Relaxed structures from a DFT study of these cases:
- the reaction HfCl4 → HfCl3* + Cl* at a full inhibitor layer of (dimethylamino)trimethylsilane (bound by SiMe3(NMe2) + H* → SiC3H9* + C2H7N; 2.5 per nm²), less one molecule per cell, on amorphous HfO2 with 6.7 OH per nm²
- HfCl4 adsorbed on a full inhibitor layer of (dimethylamino)trimethylsilane (bound by SiMe3(NMe2) + H* → SiC3H9* + C2H7N; 2.5 per nm²), less one molecule per cell, on amorphous HfO2 with 6.7 OH per nm²
- the reaction O-H* + HfCl4 → O-HfCl3* + HCl at a full inhibitor layer of (dimethylamino)trimethylsilane (bound by SiMe3(NMe2) + H* → SiC3H9* + C2H7N; 2.5 per nm²), less one molecule per cell, on amorphous HfO2 with 6.7 OH per nm²
- the reaction O-[C3H9Si]* + HfCl4 → O-HfCl3* + [C3H9Si]Cl at a full inhibitor layer of (dimethylamino)trimethylsilane (bound by SiMe3(NMe2) + H* → SiC3H9* + C2H7N; 2.5 per nm²), less one molecule per cell, on amorphous HfO2 with 6.7 OH per nm²
- the reaction HfCl4 → HfCl3* + Cl* at a full inhibitor layer of (dimethylamino)trimethylsilane (bound by SiMe3(NMe2) + H* → SiC3H9* + C2H7N; 2.5 per nm²) on amorphous HfO2 with 6.7 OH per nm²
- HfCl4 adsorbed on a full inhibitor layer of (dimethylamino)trimethylsilane (bound by SiMe3(NMe2) + H* → SiC3H9* + C2H7N; 2.5 per nm²) on amorphous HfO2 with 6.7 OH per nm²
- the reaction O-H* + HfCl4 → O-HfCl3* + HCl at a full inhibitor layer of (dimethylamino)trimethylsilane (bound by SiMe3(NMe2) + H* → SiC3H9* + C2H7N; 2.5 per nm²) on amorphous HfO2 with 6.7 OH per nm²
- the reaction O-[C3H9Si]* + HfCl4 → O-HfCl3* + [C3H9Si]Cl at a full inhibitor layer of (dimethylamino)trimethylsilane (bound by SiMe3(NMe2) + H* → SiC3H9* + C2H7N; 2.5 per nm²) on amorphous HfO2 with 6.7 OH per nm²

They can include metastable forms and reference structures, such as a clean host or a free molecule. Learned potentials proposed many of the starting structures, and made any amorphous part.

A slab (C6Cl4H30Hf29O63Si2), relaxed in r2SCAN+rVV10 with the first 49 atoms held:
134
Lattice="11.0452 0 0 -0.3012 10.8186 0 0 0 30" pbc="T T F"
H 3.936 6.808 6
O 4.147 7.473 6.655
H 0.503 1.544 7.021
H 2.618 3.776 7.005
O 1.034 0.885 7.479
O 1.971 3.436 7.627
H 6.892 8.544 7.691
O 1.544 9.102 7.87
O 9.528 8.735 8.066
Hf 3.057 7.979 8.209
H 4.377 10.627 8.22
O 2.018 6.307 8.3
O 4.565 9.685 8.312
O 6.901 8.257 8.61
Hf -0.088 9.996 8.559
O 10.165 4.413 8.75
Hf 2.333 1.742 8.914
O 4.261 1.958 8.916
Hf 1.026 4.792 8.981
H 6.879 6.044 8.958
O 9.872 0.572 9.287
O 6.962 5.309 9.578
O 7.571 2.533 9.751
Hf 8.725 8.243 9.782
O 1.72 0.124 9.932
Hf 5.617 9.168 10.042
O 1.548 3.061 10.13
Hf 8.717 4.309 10.109
O 3.958 7.954 10.117
Hf 5.618 2.347 10.356
O 9.403 6.454 10.389
O 10.53 9.066 10.431
O 5.564 0.263 10.567
Hf 8.797 1.012 10.78
O 7.66 9.826 10.836
O 0.983 5.385 10.872
O 5.046 4.194 10.951
O 6.887 7.56 10.973
O 9.74 2.813 11.216
Hf 6.206 5.764 11.69
O 1.466 8.172 11.661
Hf 0.733 10.249 11.7
Hf -0.152 6.857 11.828
Hf 0.517 3.438 11.92
O 7.726 4.499 11.956
O 4.279 2.079 12.061
O 6.846 1.814 12.203
Hf 3.387 7.977 12.179
O 5.192 9.052 12.168
O 9.979 0.178 12.229
O 1.007 1.494 12.333
O 4.2 6.122 12.363
O 2.802 10.18 12.529
Hf 5.154 0.293 12.634
O 10.281 5.048 12.59
Hf 7.388 8.71 12.744
Hf 4.038 3.952 12.826
O 9.397 8.113 12.794
O 2.077 3.979 13.153
O 6.789 6.876 13.471
O 6.701 10.452 13.516
Hf 7.464 3.14 13.61
O 5.79 4.277 13.664
O 0.46 9.904 13.703
O 0.371 6.887 13.904
Hf 10.781 1.084 13.954
O -0.07 3.172 14.192
O 3.029 8.134 14.249
O 8.845 1.748 14.254
O 4.425 0.148 14.515
Hf 10.23 5.154 14.573
Hf 10.171 8.595 14.739
Hf 2.228 10.113 14.745
O 8.258 4.744 14.815
O 3.855 2.769 14.93
O 7.915 8.724 14.894
H 5.719 5.027 14.954
O 1.524 1.242 15.069
Hf 1.869 3.336 15.127
O 3.222 5.24 15.088
Hf 7.935 0.152 15.19
O 6.579 1.813 15.2
O 9.64 10.509 15.246
Hf 7.458 6.704 15.357
Hf 1.907 6.828 15.359
O 9.479 6.835 15.639
H 5.303 9.67 15.69
O 0.772 5.07 15.77
O 5.798 5.549 15.835
O 0.973 8.642 15.838
Hf 4.824 1.441 16.064
O 5.867 10.173 16.297
O 3.064 10.738 16.646
H 10.622 2.359 16.938
Hf 4.133 4.932 16.902
O 2.478 3.536 17.186
O 2.853 6.62 17.199
O 6.655 7.618 17.226
O 5.165 3.169 17.267
H 10.23 3.997 17.522
H 2.669 10.6 17.512
Cl 8.574 0.026 17.738
H 6.173 6.905 17.717
C 10.696 3.047 17.788
H 5.876 3.128 17.913
H 3.03 7.237 17.925
Hf 6.264 9.4 18.255
Si 1.395 3.258 18.439
H 10.098 2.591 18.583
O 5.016 5.666 18.555
H 1.408 0.819 18.67
Cl 5.586 0.826 18.775
Cl 4.119 8.682 19.038
H 0.952 5.586 19.071
H 7.64 4.164 19.191
C 1.829 1.64 19.26
H 2.9 1.47 19.384
H 7.898 5.882 19.53
C 1.423 4.735 19.57
H 4.448 2.976 19.784
H 2.431 5.037 19.858
C 7.405 4.974 19.891
Si 5.556 5.223 20.059
Cl 7.485 8.857 20.196
H 1.37 1.582 20.251
H 0.864 4.533 20.487
C 4.739 3.627 20.607
H 7.861 4.714 20.849
H 5.415 3.048 21.242
H 3.843 3.835 21.196
H 5.584 7.429 21.28
C 5.128 6.449 21.391
H 4.044 6.58 21.447
H 5.453 6.03 22.35

A slab (C6H30Hf28O63Si2), relaxed in r2SCAN+rVV10 with the first 49 atoms held:
129
Lattice="11.0452 0 0 -0.3012 10.8186 0 0 0 30" pbc="T T F"
H 3.936 6.808 6
O 4.147 7.473 6.655
H 0.503 1.544 7.021
H 2.618 3.776 7.005
O 1.034 0.885 7.479
O 1.971 3.436 7.627
H 6.892 8.544 7.691
O 1.544 9.102 7.87
O 9.528 8.735 8.066
Hf 3.057 7.979 8.209
H 4.377 10.627 8.22
O 2.018 6.307 8.3
O 4.565 9.685 8.312
O 6.901 8.257 8.61
Hf -0.088 9.996 8.559
O 10.165 4.413 8.75
Hf 2.333 1.742 8.914
O 4.261 1.958 8.916
Hf 1.026 4.792 8.981
H 6.879 6.044 8.958
O 9.872 0.572 9.287
O 6.962 5.309 9.578
O 7.571 2.533 9.751
Hf 8.725 8.243 9.782
O 1.72 0.124 9.932
Hf 5.617 9.168 10.042
O 1.548 3.061 10.13
Hf 8.717 4.309 10.109
O 3.958 7.954 10.117
Hf 5.618 2.347 10.356
O 9.403 6.454 10.389
O 10.53 9.066 10.431
O 5.564 0.263 10.567
Hf 8.797 1.012 10.78
O 7.66 9.826 10.836
O 0.983 5.385 10.872
O 5.046 4.194 10.951
O 6.887 7.56 10.973
O 9.74 2.813 11.216
Hf 6.206 5.764 11.69
O 1.466 8.172 11.661
Hf 0.733 10.249 11.7
Hf -0.152 6.857 11.828
Hf 0.517 3.438 11.92
O 7.726 4.499 11.956
O 4.279 2.079 12.061
O 6.846 1.814 12.203
Hf 3.387 7.977 12.179
O 5.192 9.052 12.168
O 9.96 0.169 12.263
O 0.987 1.483 12.342
O 4.177 6.114 12.343
O 2.791 10.182 12.546
Hf 5.158 0.298 12.631
O 10.293 5.041 12.594
Hf 7.385 8.701 12.742
Hf 4.043 3.98 12.803
O 9.405 8.097 12.789
O 2.087 3.923 13.153
O 6.741 6.89 13.471
O 6.699 10.465 13.482
Hf 7.488 3.136 13.601
O 5.799 4.284 13.619
O 0.448 9.908 13.729
O 0.38 6.883 13.917
Hf 10.791 1.067 13.991
O -0.063 3.16 14.215
O 3.006 8.109 14.237
O 8.866 1.738 14.268
O 4.45 0.096 14.527
Hf 10.225 5.162 14.577
Hf 10.15 8.603 14.749
O 8.284 4.704 14.816
O 7.945 8.771 14.832
Hf 2.247 10.082 14.756
H 5.799 4.879 14.958
Hf 7.911 0.141 15.138
O 1.57 1.231 15.07
O 6.56 1.876 15.06
O 3.907 2.844 15.105
Hf 1.863 3.339 15.136
O 3.202 5.206 15.061
Hf 7.422 6.701 15.372
Hf 1.918 6.81 15.373
O 9.63 10.527 15.396
O 9.459 6.845 15.625
O 0.751 5.056 15.805
O 5.878 5.323 15.881
O 0.991 8.627 15.865
Hf 4.905 1.364 16.022
O 3.103 10.718 16.699
O 6.231 10.745 16.696
Hf 4.177 4.717 16.836
O 6.643 7.694 16.934
H 6.122 9.82 16.987
H 10.317 3.019 17.221
O 2.415 3.52 17.211
O 2.996 6.534 17.151
H 0.096 1.461 17.409
H 2.491 10.785 17.436
O 5.058 2.83 17.534
H 6.07 7.21 17.54
C 10.908 2.406 17.911
H 3.07 6.98 17.995
H 5.667 2.916 18.272
Si 1.4 3.295 18.503
H 0.448 5.571 18.544
O 4.857 5.399 18.594
H 10.262 2.173 18.763
C 0.954 4.932 19.27
H 2.482 1.223 19.375
H 7.574 6.765 19.444
H 7.294 3.658 19.538
H 1.848 5.454 19.623
C 2.308 2.236 19.747
H 3.284 2.672 19.973
H 6.272 7.79 20.034
H 0.292 4.794 20.129
Si 5.578 5.403 20.055
C 6.774 6.83 20.185
H 5.887 2.924 20.347
C 6.536 3.805 20.315
H 1.751 2.152 20.683
H 7.237 6.855 21.176
H 7.068 3.83 21.27
H 3.693 6.469 21.264
H 3.588 4.712 21.386
C 4.282 5.556 21.394
H 4.739 5.601 22.385

A slab (C6Cl4H30Hf29O63Si2), relaxed in r2SCAN+rVV10 with the first 49 atoms held:
134
Lattice="11.0452 0 0 -0.3012 10.8186 0 0 0 30" pbc="T T F"
H 3.936 6.808 6
O 4.147 7.473 6.655
H 0.503 1.544 7.021
H 2.618 3.776 7.005
O 1.034 0.885 7.479
O 1.971 3.436 7.627
H 6.892 8.544 7.691
O 1.544 9.102 7.87
O 9.528 8.735 8.066
Hf 3.057 7.979 8.209
H 4.377 10.627 8.22
O 2.018 6.307 8.3
O 4.565 9.685 8.312
O 6.901 8.257 8.61
Hf -0.088 9.996 8.559
O 10.165 4.413 8.75
Hf 2.333 1.742 8.914
O 4.261 1.958 8.916
Hf 1.026 4.792 8.981
H 6.879 6.044 8.958
O 9.872 0.572 9.287
O 6.962 5.309 9.578
O 7.571 2.533 9.751
Hf 8.725 8.243 9.782
O 1.72 0.124 9.932
Hf 5.617 9.168 10.042
O 1.548 3.061 10.13
Hf 8.717 4.309 10.109
O 3.958 7.954 10.117
Hf 5.618 2.347 10.356
O 9.403 6.454 10.389
O 10.53 9.066 10.431
O 5.564 0.263 10.567
Hf 8.797 1.012 10.78
O 7.66 9.826 10.836
O 0.983 5.385 10.872
O 5.046 4.194 10.951
O 6.887 7.56 10.973
O 9.74 2.813 11.216
Hf 6.206 5.764 11.69
O 1.466 8.172 11.661
Hf 0.733 10.249 11.7
Hf -0.152 6.857 11.828
Hf 0.517 3.438 11.92
O 7.726 4.499 11.956
O 4.279 2.079 12.061
O 6.846 1.814 12.203
Hf 3.387 7.977 12.179
O 5.192 9.052 12.168
O 9.947 0.154 12.266
O 0.968 1.464 12.329
O 4.172 6.109 12.329
Hf 5.153 0.307 12.649
O 10.295 5.029 12.588
O 2.815 10.177 12.564
Hf 4.011 4.02 12.738
Hf 7.382 8.694 12.74
O 9.403 8.084 12.778
O 2.102 3.768 13.173
O 6.733 6.873 13.469
O 6.683 10.45 13.488
Hf 7.447 3.102 13.635
O 5.719 4.196 13.672
O 0.457 9.893 13.723
O 0.388 6.871 13.894
Hf 10.789 1.057 13.989
O -0.077 3.148 14.236
O 3.025 8.095 14.227
O 8.859 1.728 14.256
O 4.414 0.272 14.548
Hf 10.205 5.145 14.569
Hf 10.167 8.585 14.74
Hf 2.267 10.096 14.745
O 8.249 4.681 14.839
O 7.948 8.753 14.817
H 5.745 4.946 14.972
O 3.17 5.105 14.981
Hf 7.924 0.117 15.136
O 1.577 1.206 15.065
O 6.563 1.814 15.114
Hf 1.833 3.314 15.206
Hf 7.425 6.715 15.388
Hf 1.937 6.802 15.363
O 9.64 10.507 15.38
O 3.859 2.794 15.622
O 9.461 6.827 15.603
O 0.747 5.076 15.766
O 5.819 5.418 15.878
O 0.987 8.578 15.855
Hf 4.971 1.225 16.242
O 3.174 10.483 16.645
O 6.298 10.62 16.704
H 6.6 3.385 16.832
Hf 4.122 4.617 16.768
H 10.154 2.974 16.917
O 6.757 7.733 16.979
H 6.257 9.694 17.023
O 3.153 6.536 17.055
O 5.829 3.053 17.315
O 2.256 3.671 17.314
H 0.083 1.582 17.433
H 2.793 10.249 17.496
H 6.293 7.31 17.708
C 10.721 2.547 17.752
H 3.408 7.092 17.806
H 10.668 5.719 18.01
Si 1.011 3.683 18.433
H 9.992 2.349 18.544
H 1.278 8.567 18.651
O 4.516 4.831 18.779
C 0.336 5.39 18.767
H 1.146 6.121 18.798
Cl 4.56 1.27 18.977
Cl 7.862 4.324 19.308
Cl 4.486 8.518 19.259
H 1.501 10.185 19.342
Hf 5.645 3.494 19.425
C 1.4 9.122 19.585
H 10.879 5.41 19.737
H 1.955 1.933 19.931
C 1.615 2.964 20.039
H 0.471 9.012 20.152
H 2.764 6.083 20.432
H 2.437 3.541 20.47
Si 2.852 8.55 20.602
H 0.796 2.975 20.763
C 2.702 6.815 21.239
H 3.434 10.768 21.529
Cl 5.246 3.332 21.751
H 1.754 6.671 21.764
H 3.514 6.595 21.936
C 3.272 9.768 21.935
H 4.172 9.467 22.473
H 2.453 9.824 22.657

A slab (C3Cl3H21Hf29O63Si), relaxed in r2SCAN+rVV10 with the first 49 atoms held:
120
Lattice="11.0452 0 0 -0.3012 10.8186 0 0 0 30" pbc="T T F"
H 3.936 6.808 6
O 4.147 7.473 6.655
H 0.503 1.544 7.021
H 2.618 3.776 7.005
O 1.034 0.885 7.479
O 1.971 3.436 7.627
H 6.892 8.544 7.691
O 1.544 9.102 7.87
O 9.528 8.735 8.066
Hf 3.057 7.979 8.209
H 4.377 10.627 8.22
O 2.018 6.307 8.3
O 4.565 9.685 8.312
O 6.901 8.257 8.61
Hf -0.088 9.996 8.559
O 10.165 4.413 8.75
Hf 2.333 1.742 8.914
O 4.261 1.958 8.916
Hf 1.026 4.792 8.981
H 6.879 6.044 8.958
O 9.872 0.572 9.287
O 6.962 5.309 9.578
O 7.571 2.533 9.751
Hf 8.725 8.243 9.782
O 1.72 0.124 9.932
Hf 5.617 9.168 10.042
O 1.548 3.061 10.13
Hf 8.717 4.309 10.109
O 3.958 7.954 10.117
Hf 5.618 2.347 10.356
O 9.403 6.454 10.389
O 10.53 9.066 10.431
O 5.564 0.263 10.567
Hf 8.797 1.012 10.78
O 7.66 9.826 10.836
O 0.983 5.385 10.872
O 5.046 4.194 10.951
O 6.887 7.56 10.973
O 9.74 2.813 11.216
Hf 6.206 5.764 11.69
O 1.466 8.172 11.661
Hf 0.733 10.249 11.7
Hf -0.152 6.857 11.828
Hf 0.517 3.438 11.92
O 7.726 4.499 11.956
O 4.279 2.079 12.061
O 6.846 1.814 12.203
Hf 3.387 7.977 12.179
O 5.192 9.052 12.168
O 9.95 0.154 12.263
O 0.968 1.466 12.327
O 4.172 6.11 12.324
O 10.295 5.032 12.592
O 2.814 10.178 12.564
Hf 5.153 0.306 12.65
Hf 4.014 4.018 12.741
Hf 7.385 8.695 12.736
O 9.405 8.086 12.778
O 2.102 3.779 13.173
O 6.738 6.874 13.469
O 6.69 10.451 13.477
Hf 7.449 3.107 13.631
O 5.724 4.208 13.669
O 0.457 9.893 13.722
O 0.387 6.87 13.9
Hf 10.787 1.058 13.985
O -0.077 3.149 14.231
O 3.025 8.093 14.23
O 8.861 1.734 14.251
O 4.429 0.236 14.556
Hf 10.202 5.145 14.575
Hf 10.167 8.587 14.741
Hf 2.263 10.091 14.746
O 8.246 4.684 14.84
O 7.949 8.758 14.815
H 5.745 4.963 14.967
O 3.175 5.123 14.982
Hf 7.925 0.121 15.126
O 1.571 1.206 15.065
O 6.564 1.814 15.103
Hf 1.829 3.308 15.2
Hf 7.42 6.726 15.386
Hf 1.93 6.799 15.363
O 9.641 10.511 15.378
O 3.868 2.792 15.575
O 9.457 6.832 15.605
O 0.745 5.07 15.772
O 5.814 5.432 15.875
O 0.986 8.583 15.852
Hf 4.974 1.226 16.233
O 3.139 10.522 16.658
O 6.295 10.607 16.681
H 6.59 3.399 16.804
Hf 4.123 4.599 16.754
H 10.084 3.213 16.98
O 6.704 7.769 16.953
H 6.263 9.668 16.972
O 3.108 6.499 17.089
H 10.994 1.715 17.286
O 5.82 3.066 17.287
O 2.276 3.618 17.298
H 2.663 10.421 17.486
H 6.205 7.323 17.644
C 10.665 2.664 17.726
H 3.032 6.811 17.994
H 0.221 5.955 18.169
H 9.971 2.416 18.534
Si 1.069 3.617 18.457
O 4.487 4.804 18.77
Cl 4.66 1.226 18.975
C 0.587 5.335 18.988
Cl 7.842 4.404 19.231
Hf 5.66 3.498 19.412
H 1.433 5.835 19.468
H 1.877 1.641 19.738
H 10.837 5.271 19.736
C 1.631 2.68 19.96
H 2.5 3.135 20.44
H 0.821 2.68 20.696
Cl 5.32 3.342 21.735
